Relaxed point defects in HfAl4C4 (P-3m1)

Each is one defect in a periodic cell, named by the atoms that it adds and removes. Nearby atoms may have rearranged, and its site needn't be the most stable one. Unless it was free, the lattice is the bulk crystal's, which may come from another functional.

One interstitial Cl atom (Al56C56ClHf14), relaxed in r2SCAN with the lattice free:
127
Lattice="8.3347 -2.905 0.0024 -15.0023 -2.9046 0.0066 16.6733 -5.7804 -22.0007" pbc="T T T"
Hf 6.672 -9.656 -20.666
Hf 10.007 -9.655 -20.667
Hf 13.338 -9.655 -20.667
Hf 16.673 -9.656 -20.67
Hf 11.673 -6.753 -20.671
Hf 15.007 -6.751 -20.673
Hf 18.341 -6.752 -20.673
C 8.341 -10.622 -19.291
C 3.339 -7.715 -19.291
C 6.671 -7.716 -19.296
C 10.008 -7.715 -19.298
C 13.339 -7.716 -19.298
C 16.674 -7.715 -19.296
C 20.007 -7.715 -19.296
Al 1.674 -8.681 -18.393
Al 5.004 -8.68 -18.393
Al 8.344 -8.679 -18.397
Al 11.673 -8.679 -18.38
Al 15.004 -8.681 -18.397
Al 10.005 -5.78 -18.399
Al 13.34 -5.781 -18.401
C 1.672 -8.684 -16.454
C 5.006 -8.68 -16.453
C 8.343 -8.682 -16.468
C 6.678 -5.781 -16.465
C 10.006 -5.772 -16.464
C 13.339 -5.776 -16.468
C 11.674 -8.683 -16.44
Al 0.003 -7.702 -16.171
Al 6.682 -7.708 -16.172
Al 16.673 -7.713 -16.178
Al 11.672 -4.806 -16.182
Al 3.337 -7.699 -16.147
Al 10.01 -7.706 -16.127
Al 13.342 -7.714 -16.129
Al 13.345 -5.762 -14.352
Al 16.648 -5.783 -14.353
Al 5.029 -8.685 -14.349
Al 8.338 -8.681 -14.336
Al 6.687 -5.781 -14.328
Al 10.002 -5.756 -14.332
Al 3.339 -5.76 -14.225
C 0.005 -7.699 -13.967
C 6.678 -7.711 -13.958
C 9.978 -7.685 -13.992
C 5.041 -4.787 -13.999
C 3.338 -7.724 -13.939
C 8.339 -4.797 -13.919
C 11.674 -4.802 -13.941
Al 3.335 -8.294 -12.145
Al 6.684 -7.763 -12.051
Al 0.01 -7.714 -12.058
Al 5.085 -4.661 -12.093
Al 1.594 -4.644 -12.084
Al 8.277 -4.868 -11.988
Al 11.744 -4.841 -12.023
C 3.342 -5.013 -11.316
C -3.264 -5.921 -10.999
C 6.641 -5.88 -10.99
C 0.048 -5.788 -10.997
C 9.937 -5.687 -10.992
C 13.436 -5.716 -11.013
C 8.25 -3.003 -10.993
Cl 3.329 -6.582 -10.679
Al -1.656 -6.826 -10.004
Al 8.406 -6.789 -9.966
Al 6.632 -3.95 -9.984
Al 3.33 -3.645 -9.955
Al 9.942 -3.939 -9.935
Al 5.414 -7.06 -9.835
Al 1.247 -7.037 -9.832
C -1.662 -6.794 -8.07
C 3.335 -3.883 -8.054
C 6.665 -3.892 -8.059
C 1.64 -6.808 -7.999
C 5.027 -6.814 -8.002
C 0 -3.889 -8.048
C 9.998 -3.895 -8.028
Al 3.335 -5.829 -7.704
Al 1.662 -2.921 -7.658
Al 5.01 -2.915 -7.678
Al -3.337 -5.852 -7.639
Al -0.02 -5.804 -7.637
Al 6.687 -5.808 -7.64
Al 8.332 -2.941 -7.638
Al -1.665 -6.799 -5.807
Al -6.674 -3.891 -5.841
Al -3.327 -3.896 -5.844
Al 0.002 -3.887 -5.811
Al 3.338 -3.894 -5.849
Al 6.661 -3.888 -5.815
Al 10 -3.896 -5.818
C 3.336 -5.826 -5.554
C -3.333 -5.83 -5.528
C -0.006 -5.817 -5.525
C -1.664 -2.912 -5.53
C 1.671 -2.922 -5.535
C 4.999 -2.916 -5.54
C 8.332 -2.921 -5.531
Al -3.333 -5.821 -3.59
Al 0 -5.821 -3.589
Al -5 -2.918 -3.61
Al -1.668 -2.916 -3.593
Al 1.671 -2.919 -3.596
Al 4.997 -2.917 -3.598
Al 8.333 -2.916 -3.595
C -10.002 -3.883 -2.7
C -6.667 -3.881 -2.702
C -3.335 -3.882 -2.703
C 0.001 -3.882 -2.701
C 3.334 -3.884 -2.704
C 6.666 -3.882 -2.703
C 1.667 -0.978 -2.706
Hf -8.335 -4.847 -1.318
Hf -5.001 -4.846 -1.32
Hf -1.667 -4.847 -1.319
Hf -6.666 -1.942 -1.325
Hf -3.335 -1.942 -1.325
Hf 0.001 -1.942 -1.324
Hf 3.334 -1.941 -1.323
C -11.669 -2.909 0.004
C -8.335 -2.909 0.004
C -5.001 -2.909 0.003
C -1.667 -2.909 0.002
C 1.667 -2.908 0.001
C 5.001 -2.909 0.001
C 0 -0.004 -0.002
